Relaxed structures from a DFT study of one triplet O2 molecule in organosilicate glass (SiCOH) with one methyl group to each Si (modelled as Si22C22O33H66)

They can include metastable forms, forms that only their symmetry keeps from distorting, and reference structures, such as a clean host or a free molecule. Many lattices were held, and may come from another functional. Learned potentials proposed many of the starting structures, and made any amorphous part.

A cell of the film with one added O2 (22 C, 66 H, 35 O and 22 Si atoms, net moment 2 μB), relaxed in r2SCAN+rVV10:
145
Lattice="11.9226 0.101 -0.072 0.0994 11.7058 -0.0318 -0.0716 -0.0326 11.9666" pbc="T T T"
O 2.122 3.425 0.314
Si 4.778 0.673 0.689
O 4.463 2.244 0.832
O 6.361 0.404 0.926
Si 3.625 3.634 0.909
O 6.887 4.493 0.903
H 0.093 5.479 0.917
O 10.384 0.237 0.952
H 2.888 8.812 1.035
H 3.527 7.153 1.088
H 4.628 8.535 1.101
Si 11.547 1.35 1.18
H 8.02 7.49 1.151
Si 9.87 10.458 1.203
O 10.838 2.785 1.464
C 3.662 8.171 1.47
H 11.933 9.259 1.738
O 4.045 11.586 1.805
O 8.417 10.607 1.913
C 0.035 5.298 1.993
O 9.218 4.737 2.069
Si 7.678 5.226 2.115
C 7.589 7.064 2.061
H 6.551 7.397 2.13
Si 10.688 4.14 2.349
H 1.024 4.978 2.328
C 10.985 9.445 2.257
Si 7.259 11.678 2.266
H 8.582 1.949 2.432
H 11.722 6.346 2.417
H 10.521 8.476 2.471
H 1.314 11.536 2.483
C 3.572 4.237 2.644
C 0.724 0.798 2.66
H 3.206 5.265 2.695
H 1.512 1.553 2.76
H 8.116 7.492 2.922
C 7.881 1.452 3.11
H 4.589 4.239 3.054
H 11.205 9.932 3.213
O 6.154 10.947 3.231
H 2.938 3.62 3.29
Si 3.608 8.277 3.314
Si 4.534 11.196 3.323
H 7.111 2.183 3.374
O 6.985 4.66 3.483
H 0.162 0.772 3.6
H 1.174 8.137 3.687
O 3.758 9.855 3.76
O 10.838 3.733 3.924
O 4.906 7.484 3.921
H 8.424 1.172 4.019
H 1.94 6.569 4.002
C 2.059 7.65 4.11
H 4.576 1.784 4.18
C 4.106 0.861 4.539
H 3.037 1.054 4.668
Si 7.277 4.93 5.062
H 11.352 8.064 5.135
H 2.086 7.867 5.184
O 8.871 4.851 5.31
Si 10.294 4.085 5.414
O 6.851 6.46 5.402
Si 5.47 7.311 5.438
O 1.065 10.469 5.373
H 4.535 0.631 5.519
H 9.633 7.731 5.453
H 6.339 9.592 5.542
H 5.301 3.698 5.82
H 6.753 2.686 5.931
C 10.607 7.911 5.921
H 9.421 1.853 5.984
O 2.108 10.581 6.003
C 6.364 3.699 6.081
O 11.31 5.13 6.14
O 4.34 6.427 6.22
C 5.798 8.938 6.236
H 11.124 2.026 6.423
C 10.162 2.543 6.4
H 10.542 8.832 6.51
H 4.86 9.434 6.509
Si 11.053 6.49 7.003
H 6.452 3.948 7.144
H 6.412 8.812 7.132
H 11.516 11.643 7.326
H 9.876 2.768 7.433
H 2.218 4.483 7.459
H 3.434 0.795 7.587
H 3.815 3.731 7.641
H 1.007 0.718 7.663
Si 3.954 6.184 7.777
O 0.507 6.643 7.896
C 3.168 4.537 8.001
O 9.854 6.21 8.079
H 4.647 11.222 8.058
C 0.191 0.211 8.185
O 2.983 7.399 8.25
H 9.224 11.2 8.295
C 4.119 0.479 8.38
H 4.932 1.212 8.428
O 1.066 9.18 8.374
O 5.323 6.301 8.643
H 11.58 1.054 8.713
Si 1.457 7.642 8.744
H 0.211 3.171 9.019
H 2.967 4.344 9.06
O 7.681 7.299 9.125
H 5.464 9.452 9.216
Si 0.846 10.538 9.241
Si 9.257 7.004 9.366
O 10.025 8.441 9.45
H 7.927 10.788 9.429
C 8.975 11.098 9.357
H 5.577 3.492 9.463
Si 6.179 7.156 9.727
H 7.307 3.722 9.758
H 8.964 0.379 9.857
Si 3.235 0.382 9.99
C 0.251 3.576 10.035
H 0.625 4.6 9.951
O 2.243 10.881 10.001
C 5.478 8.811 10.102
O 2.458 1.793 10.23
C 6.348 3.502 10.239
Si 10.055 9.876 10.214
H 11.151 3.722 10.347
O 11.612 10.353 10.276
H 4.451 8.737 10.474
C 1.355 7.339 10.561
H 6.414 2.499 10.676
H 1.793 6.373 10.838
H 9.035 5.092 10.939
C 9.565 6.049 10.907
H 0.328 7.382 10.934
H 6.077 9.314 10.87
H 10.634 5.836 10.991
Si 1.303 2.519 11.118
O 6.243 6.27 11.087
H 1.928 8.111 11.086
O 4.296 0.119 11.191
Si 5.932 4.742 11.541
O 9.557 9.669 11.749
O 0.404 1.362 11.833
H 9.274 6.627 11.787
O 4.342 4.663 11.92

A cell of the film with one added O2 (22 C, 66 H, 35 O and 22 Si atoms, net moment 2 μB), relaxed in r2SCAN+rVV10:
145
Lattice="11.9226 0.101 -0.072 0.0994 11.7058 -0.0318 -0.0716 -0.0326 11.9666" pbc="T T T"
O 4.432 4.701 -0.036
O 2.154 3.41 0.332
Si 4.777 0.658 0.668
O 4.51 2.239 0.803
O 6.356 0.347 0.882
Si 3.661 3.622 0.913
O 6.914 4.515 0.894
H 0.053 5.504 0.898
O 10.396 0.228 0.976
H 2.943 8.812 1.018
H 3.545 7.139 1.079
H 4.677 8.495 1.101
Si 11.562 1.335 1.22
H 8.034 7.508 1.164
Si 9.882 10.447 1.215
O 10.855 2.775 1.483
C 3.699 8.153 1.461
H 11.949 9.268 1.768
O 4.041 11.601 1.804
O 8.425 10.597 1.916
C 0.051 5.292 1.971
O 9.237 4.737 2.071
Si 7.7 5.236 2.115
C 7.617 7.074 2.076
H 1.052 4.953 2.242
H 6.58 7.407 2.164
Si 7.257 11.668 2.234
H 8.517 1.984 2.315
C 10.99 9.43 2.273
Si 10.708 4.14 2.353
H 11.776 6.33 2.431
H 10.536 8.451 2.459
H 1.305 11.518 2.544
C 0.714 0.78 2.718
C 3.612 4.195 2.657
H 3.247 5.223 2.728
H 1.501 1.534 2.835
H 8.156 7.495 2.934
C 7.855 1.48 3.026
H 4.627 4.187 3.07
H 11.183 9.902 3.241
O 6.158 10.954 3.219
H 7.07 2.191 3.3
H 2.973 3.566 3.286
Si 3.627 8.266 3.304
Si 4.537 11.196 3.316
O 6.995 4.666 3.476
H 0.138 0.75 3.649
H 1.192 8.135 3.666
O 3.773 9.845 3.744
H 8.438 1.241 3.922
O 10.862 3.751 3.931
O 4.916 7.472 3.929
H 1.95 6.56 3.96
C 2.072 7.639 4.086
H 4.562 1.776 4.194
C 4.104 0.845 4.547
H 3.035 1.026 4.687
Si 7.279 4.92 5.059
H 11.406 7.984 5.106
H 2.095 7.837 5.163
O 8.873 4.841 5.308
Si 10.287 4.061 5.419
O 6.848 6.443 5.418
Si 5.47 7.299 5.449
H 9.676 7.686 5.4
O 1.125 10.429 5.378
H 4.543 0.609 5.521
H 6.336 9.579 5.545
H 5.298 3.69 5.809
H 9.4 1.81 5.883
H 6.741 2.662 5.884
C 10.644 7.863 5.881
O 2.167 10.524 6.013
C 6.364 3.676 6.06
O 11.292 5.076 6.2
O 4.333 6.42 6.229
C 5.798 8.928 6.244
C 10.124 2.487 6.348
H 11.087 1.972 6.383
H 10.58 8.801 6.445
H 4.86 9.425 6.516
Si 11.041 6.468 7.014
H 6.464 3.899 7.128
H 6.415 8.808 7.139
H 11.503 11.616 7.278
H 9.803 2.672 7.379
H 2.194 4.482 7.525
H 1.001 0.686 7.593
H 3.435 0.845 7.575
H 3.799 3.731 7.644
Si 3.941 6.185 7.786
O 0.483 6.618 7.929
C 3.165 4.536 8.029
H 4.65 11.268 8.033
C 0.184 0.195 8.128
O 9.815 6.248 8.073
O 2.959 7.396 8.247
C 4.114 0.518 8.369
H 4.922 1.254 8.439
O 1.033 9.164 8.364
H 9.191 11.326 8.367
H 11.581 1.053 8.644
O 5.306 6.316 8.656
Si 1.435 7.635 8.752
H 3.004 4.341 9.096
O 7.653 7.344 9.124
H 0.005 3.111 9.164
H 5.421 9.47 9.214
Si 0.831 10.539 9.207
H 5.603 3.54 9.445
Si 9.231 7.059 9.354
O 9.99 8.503 9.412
C 8.95 11.172 9.424
H 7.903 10.854 9.488
Si 6.157 7.184 9.733
H 7.332 3.762 9.757
H 0.631 4.558 9.938
Si 3.217 0.391 9.969
H 8.939 0.428 9.972
O 2.234 10.882 9.954
C 0.204 3.571 10.137
C 5.439 8.833 10.102
O 2.434 1.796 10.221
C 6.367 3.54 10.228
Si 10.043 9.916 10.215
O 11.601 10.388 10.254
H 4.413 8.752 10.474
H 11.168 3.811 10.573
C 1.345 7.357 10.573
H 6.426 2.534 10.657
C 9.565 6.126 10.903
H 1.753 6.38 10.859
H 6.034 9.345 10.869
H 9.035 5.17 10.956
H 10.635 5.915 10.967
H 0.324 7.438 10.955
O 6.237 6.302 11.096
H 1.947 8.117 11.082
O 4.263 0.11 11.179
Si 1.306 2.506 11.155
Si 5.947 4.767 11.54
H 9.291 6.715 11.781
O 9.581 9.664 11.755
O 0.444 1.333 11.889

A cell of the film (22 C, 66 H, 33 O and 22 Si atoms), relaxed in r2SCAN+rVV10:
143
Lattice="11.9226 0.101 -0.072 0.0994 11.7058 -0.0318 -0.0716 -0.0326 11.9666" pbc="T T T"
O 4.582 4.735 -0.036
O 2.199 3.626 0.11
O 0.766 1.398 0.235
O 6.147 0.211 0.402
Si 4.564 0.589 0.473
O 4.409 2.192 0.494
Si 3.692 3.631 0.761
Si 10.055 10.576 0.829
O 6.989 4.585 1.07
H 3.028 8.767 1.11
O 8.444 10.618 1.1
O 10.549 0.342 1.184
H 4.659 8.085 1.199
H 3.256 7.023 1.328
Si 11.769 1.363 1.499
H 0.165 5.6 1.524
H 8.061 7.448 1.461
H 8.399 2.036 1.556
C 3.644 8.008 1.606
H 11.93 9.233 1.639
Si 7.273 11.612 1.621
H 10.428 8.309 1.741
O 11.124 2.821 1.794
O 4.061 11.676 1.816
C 10.864 9.302 1.885
C 7.846 1.482 2.319
O 9.301 4.623 2.298
Si 7.778 5.173 2.356
C 7.746 7.012 2.412
C 3.663 4.005 2.562
C 0.07 5.331 2.582
H 6.733 7.366 2.624
H 7.037 2.13 2.673
Si 10.761 4.086 2.737
H 3.302 5.019 2.759
O 6.369 10.855 2.766
H 1.346 11.371 2.796
H 1.057 5.024 2.938
H 10.772 9.554 2.947
C 0.834 0.664 3.004
H 4.683 3.947 2.96
H 3.033 3.304 3.12
H 11.695 6.33 3.062
H 1.679 1.333 3.198
H 8.53 1.306 3.158
H 8.399 7.399 3.203
Si 4.813 11.177 3.187
Si 3.662 8.298 3.43
O 7.036 4.524 3.661
O 4.069 9.859 3.728
H 1.227 8.522 3.814
H 0.216 0.635 3.907
O 4.824 7.359 4.103
H 5.095 1.706 4.177
O 10.749 3.558 4.283
H 1.819 6.93 4.33
C 2.058 7.998 4.3
C 4.643 0.771 4.518
H 3.606 0.983 4.803
H 11.562 7.57 5.179
Si 7.208 4.797 5.259
H 2.118 8.351 5.337
H 5.176 0.447 5.418
H 9.807 7.318 5.365
O 8.783 4.708 5.618
O 6.761 6.325 5.573
Si 5.403 7.211 5.618
H 6.388 9.443 5.635
Si 10.151 3.849 5.768
H 5.178 3.589 5.944
C 10.738 7.548 5.896
H 9.247 1.577 6.051
H 6.612 2.555 6.079
H 0.16 11.339 6.075
C 6.235 3.573 6.225
H 1.916 11.21 6.207
H 10.645 8.546 6.337
C 5.796 8.859 6.349
O 4.268 6.388 6.454
O 11.18 4.796 6.604
H 4.884 9.424 6.571
C 9.835 2.271 6.663
C 1.012 11.537 6.733
H 0.982 0.913 6.917
H 10.758 1.763 6.953
Si 11.003 6.297 7.222
H 6.309 3.811 7.292
H 6.385 8.752 7.264
H 3.751 1.156 7.573
H 9.267 2.475 7.578
H 2.266 4.364 7.786
H 3.889 3.684 8.011
Si 3.926 6.151 8.027
O 0.978 9.026 8.002
O 9.72 6.295 8.233
O 0.424 6.471 8.176
H 8.312 11.28 8.163
H 4.842 11.536 8.174
C 3.214 4.486 8.321
Si 0.843 10.611 8.317
C 4.224 0.756 8.476
O 2.899 7.313 8.506
H 4.981 1.477 8.804
Si 1.344 7.657 8.801
O 5.312 6.35 8.855
O 11.323 10.999 8.946
O 9.933 8.768 9.077
O 7.609 7.559 9.224
C 8.51 11.269 9.24
H 3.017 4.355 9.39
Si 9.208 7.333 9.373
H 5.205 9.475 9.391
O 2.033 11.002 9.354
H 6.013 3.682 9.508
H 8.515 0.601 9.607
Si 10.024 10.298 9.632
H 11.174 2.855 9.701
H 7.634 10.845 9.744
Si 2.98 0.46 9.804
H 0.19 4.255 9.757
Si 6.156 7.273 9.894
H 7.695 3.871 10.033
O 2.165 1.838 10.089
C 11.753 3.543 10.326
C 5.317 8.856 10.286
C 6.677 3.647 10.376
C 1.141 7.849 10.622
H 4.317 8.684 10.692
H 6.668 2.629 10.78
H 0.14 8.178 10.913
C 9.648 6.686 11.042
H 1.851 8.606 10.972
H 5.886 9.434 11.024
H 11.078 3.966 11.077
H 10.72 6.479 11.104
H 1.368 6.911 11.143
O 3.814 11.658 11.136
Si 1.216 2.549 11.206
O 6.388 6.392 11.245
O 10.245 10.194 11.238
H 9.113 5.757 11.264
Si 6.114 4.844 11.661
H 9.395 7.411 11.82

A cell of the film with one added O2 (22 C, 66 H, 35 O and 22 Si atoms, net moment 2 μB), relaxed in r2SCAN+rVV10:
145
Lattice="12.3945 -0.1529 0.0934 -0.1521 12.0076 0.1371 0.0972 0.1353 11.3159" pbc="T T T"
H 4.5 3.763 0.103
H 4.967 2.063 0.25
H 11.815 2.764 0.34
H 6.181 3.34 0.435
H 11.248 10.883 0.374
C 5.371 11.099 0.402
H 1.072 0.773 0.505
Si 0.078 5.27 0.493
H 5.041 10.057 0.483
Si 7.216 11.228 0.498
C 5.145 3.066 0.649
H 7.586 1.643 0.682
C 5.693 6.749 0.74
H 4.644 6.449 0.856
H 2.515 1.637 1.042
H 9.183 3.492 1.014
H 9.765 7.215 0.97
C 9.141 8.108 1.077
H 2.385 11.876 1.066
C 1.919 0.731 1.195
O 1.504 5.029 1.246
H 8.433 5.089 1.155
H 6.315 5.996 1.236
C 0.76 8.766 1.158
H 1.187 9.773 1.184
H 4.905 11.671 1.213
H 5.819 7.691 1.288
H 12.102 8.688 1.542
H 9.734 8.87 1.591
C 8.855 4.256 1.728
O 11.38 5.519 1.726
H 8.303 7.868 1.74
H 1.273 8.163 1.915
O 7.69 10.832 2.01
H 8.062 3.834 2.349
Si 4.764 3.179 2.446
H 3.896 8.916 2.457
O 3.294 3.821 2.678
Si 10.285 4.839 2.727
Si 2.147 4.947 2.724
H 9.169 1.527 2.774
Si 1.32 0.649 2.935
O 2.781 6.379 3.11
O 4.746 1.717 3.167
O 5.865 4.111 3.2
O 0.532 2.021 3.279
O 10.002 10.603 3.269
O 0.156 11.408 3.258
Si 8.475 11.184 3.378
O 10.967 3.578 3.502
C 3.979 8.897 3.549
C 8.632 0.99 3.562
H 7.61 1.385 3.61
H 11.636 8.083 3.664
O 1.041 4.549 3.835
O 9.877 5.966 3.821
H 4.972 9.277 3.81
O 2.565 0.437 3.968
H 3.229 9.587 3.952
Si -0.005 3.316 4.087
Si 3.73 7.182 4.164
Si 11.368 10.501 4.161
O 5.16 6.411 4.292
Si 3.916 1.178 4.478
H 9.137 1.228 4.504
Si 5.975 5.037 4.528
C 11.845 8.753 4.502
H 0.52 8.842 4.642
O 7.697 10.41 4.586
O 7.522 5.353 4.782
O 8.361 7.869 4.792
Si 8.811 6.322 4.993
H 5.223 11.235 4.95
C 4.99 0.04 5.435
O 3.466 2.46 5.386
H 11.293 8.372 5.366
O 3.024 7.174 5.625
Si 7.991 9.207 5.642
O 11.088 11.302 5.57
H 5.858 0.58 5.831
O 5.396 4.229 5.809
C 12.2 2.829 5.973
H 11.674 1.88 6.119
H 0.209 6.126 6.118
H 5.667 8.589 6.169
H 0.789 2.912 6.352
Si 4.057 3.545 6.447
H 4.295 11.609 6.414
H 11.639 3.624 6.473
O 9.289 9.612 6.539
O 2.93 4.695 6.634
C 9.486 6.052 6.683
C 6.545 8.922 6.731
H 8.765 0.625 6.805
H 9.748 5.001 6.84
O 1.634 0.263 6.885
Si 2.521 6.253 6.875
H 10.374 6.66 6.876
Si 10.295 10.834 6.919
C 0.702 6.414 7.052
H 3.733 9.616 7.161
H 0.43 7.453 7.274
H 6.276 9.823 7.293
H 8.741 6.325 7.44
C 9.496 0.225 7.517
H 6.785 8.151 7.469
H 10.143 1.048 7.839
H 4.438 1.605 7.905
H 0.314 5.791 7.864
H 2.112 9.682 7.873
O 1.52 0.734 8.01
C 4.462 2.691 8.037
O 11.4 10.263 7.966
C 3.181 9.626 8.104
H 6.353 5.697 8.236
O 3.304 6.766 8.205
H 5.455 2.967 8.4
H 8.791 11.871 8.53
H 3.451 10.532 8.658
H 3.737 2.944 8.819
Si 3.545 8.116 9.091
C 6.182 5.514 9.303
H 5.21 5.022 9.393
Si 11.344 9.794 9.524
O 5.076 8.118 9.618
H 6.954 4.822 9.656
O 9.988 8.927 9.745
O 0.253 9.013 9.668
O 7.663 7.776 10.052
H 0.471 3.6 10.174
H 7.767 1.386 10.275
Si 6.191 7.099 10.256
H 11.16 3.906 10.4
O 2.579 8.039 10.402
H 12.306 11.84 10.443
H 10.541 11.934 10.403
C 11.386 11.275 10.625
Si 8.7 8.824 10.733
O 0.344 6.651 10.788
Si 1.013 8.139 10.811
O 8.003 10.299 10.784
H 5.092 11.62 10.763
C 12.079 3.74 10.972
C 8.076 1.059 11.274
H 9.17 1.107 11.325

A cell of the film with one added O2 (22 C, 66 H, 35 O and 22 Si atoms, net moment 2 μB), relaxed in r2SCAN+rVV10:
145
Lattice="12.3945 -0.1529 0.0934 -0.1521 12.0076 0.1371 0.0972 0.1353 11.3159" pbc="T T T"
H 4.547 3.777 0.145
H 5 2.073 0.274
H 11.781 2.734 0.347
H 11.371 10.905 0.313
C 5.414 11.118 0.323
H 5.081 10.075 0.373
H 1.123 0.708 0.502
H 6.219 3.34 0.495
Si 0.046 5.24 0.505
Si 7.255 11.24 0.489
H 7.63 1.658 0.666
C 5.179 3.068 0.69
C 5.742 6.721 0.747
H 4.698 6.402 0.857
H 9.165 3.432 1.043
H 9.785 7.205 0.99
H 2.516 1.637 1.062
H 8.44 5.043 1.131
C 9.171 8.105 1.091
C 0.821 8.748 1.138
H 1.302 9.73 1.146
H 4.922 11.673 1.13
H 2.456 11.875 1.121
C 1.951 0.712 1.216
O 1.478 4.989 1.244
H 6.374 5.986 1.257
H 5.846 7.671 1.284
H 12.168 8.735 1.513
H 9.771 8.862 1.605
C 8.839 4.218 1.732
O 11.359 5.488 1.749
H 8.328 7.877 1.753
H 1.295 8.133 1.91
O 7.661 10.838 2.019
H 3.937 8.872 2.342
H 8.028 3.826 2.351
Si 4.758 3.162 2.479
O 3.29 3.819 2.676
Si 10.253 4.815 2.742
Si 2.124 4.925 2.722
H 9.17 1.531 2.772
Si 1.302 0.635 2.938
O 2.735 6.37 3.098
O 4.706 1.689 3.178
O 0.475 1.996 3.241
O 9.991 10.609 3.244
O 0.154 11.377 3.235
O 5.843 4.072 3.28
C 3.969 8.895 3.436
Si 8.467 11.191 3.377
C 8.638 0.995 3.563
H 7.622 1.401 3.63
O 10.932 3.576 3.553
H 11.588 8.062 3.575
H 4.946 9.295 3.729
O 1.024 4.511 3.83
O 9.809 5.955 3.807
H 3.195 9.591 3.778
O 2.514 0.45 4.015
Si 3.701 7.206 4.111
Si 11.358 10.471 4.128
Si 12.369 3.131 4.181
O 5.121 6.419 4.261
C 11.81 8.71 4.426
Si 3.878 1.185 4.502
H 9.159 1.221 4.499
Si 5.923 5.052 4.571
H 0.484 8.776 4.562
O 7.705 10.426 4.601
O 7.467 5.366 4.845
O 8.311 7.867 4.77
Si 8.771 6.327 4.996
H 5.117 11.206 5.07
H 11.254 8.318 5.283
O 3.44 2.493 5.374
C 4.941 0.073 5.5
O 2.997 7.271 5.573
Si 7.982 9.202 5.638
O 11.095 11.248 5.553
H 5.845 0.608 5.818
O 5.305 4.306 5.874
C 12.209 2.749 5.968
H 11.418 2.006 6.112
H 0.139 6.274 6.109
H 5.647 8.645 6.168
H 0.751 2.484 6.257
O 7.977 2.842 6.352
Si 3.927 3.626 6.432
O 2.778 4.769 6.484
O 9.305 9.55 6.524
H 4.264 11.736 6.533
H 11.969 3.641 6.553
C 9.502 6.082 6.667
C 6.537 8.938 6.734
H 8.743 0.477 6.827
H 9.913 5.073 6.775
Si 2.466 6.336 6.803
H 10.302 6.798 6.87
Si 10.323 10.763 6.906
C 0.662 6.578 7.022
H 0.425 7.631 7.213
H 3.793 9.652 7.235
H 6.298 9.833 7.318
H 8.743 6.219 7.446
C 9.507 0.127 7.528
O 7.82 3.116 7.535
H 6.756 8.141 7.451
H 10.12 0.984 7.823
H 0.273 5.995 7.863
H 2.159 9.695 7.918
O 11.442 10.178 7.929
C 4.166 2.843 8.086
O 3.314 6.749 8.13
H 3.481 1.994 8.188
H 5.187 2.474 8.225
C 3.222 9.616 8.166
H 6.47 5.644 8.258
H 8.837 11.76 8.557
H 3.493 10.488 8.772
H 3.946 3.544 8.895
Si 3.567 8.055 9.08
C 6.346 5.467 9.333
H 5.438 4.875 9.457
Si 11.398 9.758 9.502
O 5.097 8.021 9.605
H 7.193 4.861 9.675
O 0.301 8.974 9.658
O 10.038 8.911 9.763
O 7.69 7.802 10.062
H 0.414 3.583 10.17
H -0.014 11.988 10.237
H 7.889 1.385 10.268
Si 6.249 7.061 10.262
H 11.104 3.885 10.427
O 2.597 7.923 10.384
H 10.614 11.921 10.352
C 11.469 11.271 10.557
Si 8.744 8.827 10.746
H 5.168 11.66 10.68
O 0.313 6.625 10.805
Si 1.039 8.086 10.805
O 8.076 10.315 10.794
C 12.033 3.716 10.983
C 8.145 1.064 11.284
H 9.236 1.098 11.384

A cell of the film with one added O2 (22 C, 66 H, 35 O and 22 Si atoms, net moment 2 μB), relaxed in r2SCAN+rVV10:
145
Lattice="12.3945 -0.1529 0.0934 -0.1521 12.0076 0.1371 0.0972 0.1353 11.3159" pbc="T T T"
H 4.635 3.831 0.155
H 5.008 2.105 0.253
H 11.349 10.921 0.306
C 5.401 11.132 0.341
H 11.773 2.759 0.358
H 5.063 10.092 0.411
H 1.117 0.729 0.474
H 6.28 3.311 0.518
Si 0.056 5.26 0.521
Si 7.245 11.242 0.486
H 7.656 1.653 0.673
C 5.226 3.082 0.693
C 5.737 6.75 0.764
H 4.688 6.451 0.887
H 2.515 1.648 1.04
H 9.796 7.218 0.986
H 9.196 3.435 1.069
H 8.459 5.042 1.142
C 9.177 8.115 1.087
C 0.809 8.772 1.149
H 4.922 11.703 1.144
H 2.445 11.886 1.093
C 1.944 0.726 1.189
H 1.278 9.761 1.157
O 1.489 5.007 1.256
H 6.362 6.001 1.262
H 5.866 7.696 1.303
H 12.156 8.745 1.53
H 9.776 8.878 1.594
C 8.862 4.224 1.75
O 11.376 5.513 1.77
H 8.341 7.884 1.756
H 1.295 8.162 1.918
O 7.666 10.847 2.014
H 8.053 3.83 2.371
H 3.948 8.869 2.403
Si 4.783 3.158 2.476
O 3.311 3.811 2.654
Si 2.153 4.925 2.725
H 9.165 1.535 2.799
Si 10.269 4.838 2.762
Si 1.294 0.649 2.911
O 2.786 6.358 3.11
O 4.717 1.68 3.163
O 0.475 2.015 3.215
O 0.138 11.397 3.21
O 5.865 4.057 3.297
O 9.981 10.605 3.257
Si 8.457 11.189 3.381
C 4.014 8.873 3.496
C 8.626 0.992 3.582
H 7.608 1.396 3.64
O 10.953 3.611 3.586
H 11.596 8.068 3.588
O 1.062 4.511 3.844
O 9.81 5.982 3.815
H 5.004 9.256 3.766
H 3.259 9.573 3.872
O 2.507 0.457 3.986
Si -0.001 3.293 4.092
Si 3.742 7.175 4.148
Si 11.361 10.483 4.123
O 5.161 6.389 4.307
C 11.83 8.727 4.428
Si 3.873 1.181 4.481
H 9.137 1.215 4.525
H 0.508 8.801 4.546
Si 5.958 5.016 4.602
O 7.681 10.413 4.589
O 8.27 7.852 4.798
O 7.505 5.317 4.889
Si 8.779 6.326 5.02
H 5.086 11.186 5.051
H 11.292 8.34 5.299
O 3.439 2.493 5.351
C 4.921 0.056 5.482
O 11.112 11.264 5.548
O 3.022 7.215 5.603
Si 7.968 9.208 5.644
H 5.832 0.577 5.802
O 5.341 4.254 5.894
C 12.251 2.727 5.966
H 11.474 1.969 6.104
H 0.176 6.225 6.139
H 0.802 2.47 6.242
H 5.648 8.644 6.227
Si 3.963 3.573 6.45
O 9.307 9.571 6.5
H 4.238 11.725 6.513
H 12.001 3.606 6.569
O 2.835 4.73 6.581
C 9.545 6.117 6.68
H 8.8 0.563 6.803
H 10.011 5.132 6.782
C 6.542 8.97 6.769
Si 2.501 6.301 6.851
H 10.309 6.874 6.871
Si 10.326 10.779 6.893
C 0.693 6.529 7.056
H 0.45 7.581 7.245
H 3.768 9.653 7.218
H 6.298 9.881 7.324
O 7.847 3.097 7.364
C 9.529 0.158 7.513
H 8.793 6.214 7.472
H 6.784 8.202 7.51
H 10.173 0.979 7.843
H 0.299 5.945 7.894
H 2.14 9.703 7.917
O 11.434 10.184 7.924
H 5.183 2.153 8.048
C 4.23 2.692 8.047
H 3.429 1.959 8.191
O 3.334 6.766 8.17
C 3.207 9.633 8.155
O 8.658 3.252 8.269
H 6.443 5.683 8.267
H 8.822 11.797 8.522
H 3.48 10.518 8.741
H 4.223 3.365 8.907
Si 3.566 8.092 9.097
C 6.246 5.504 9.33
H 5.273 5.014 9.395
Si 11.383 9.769 9.498
O 5.094 8.086 9.633
H 7.007 4.812 9.707
O 0.287 8.988 9.666
O 10.022 8.922 9.754
O 7.689 7.788 10.067
H 0.391 3.609 10.172
H -0.036 12.003 10.229
H 7.861 1.396 10.268
Si 6.226 7.091 10.276
H 10.591 11.933 10.34
O 2.592 7.968 10.398
H 11.088 3.923 10.454
C 11.448 11.285 10.549
Si 8.735 8.828 10.743
H 5.148 11.66 10.695
O 0.322 6.644 10.82
Si 1.032 8.112 10.816
O 8.048 10.307 10.791
C 12.022 3.743 10.997
C 8.143 1.061 11.272
H 9.237 1.085 11.341
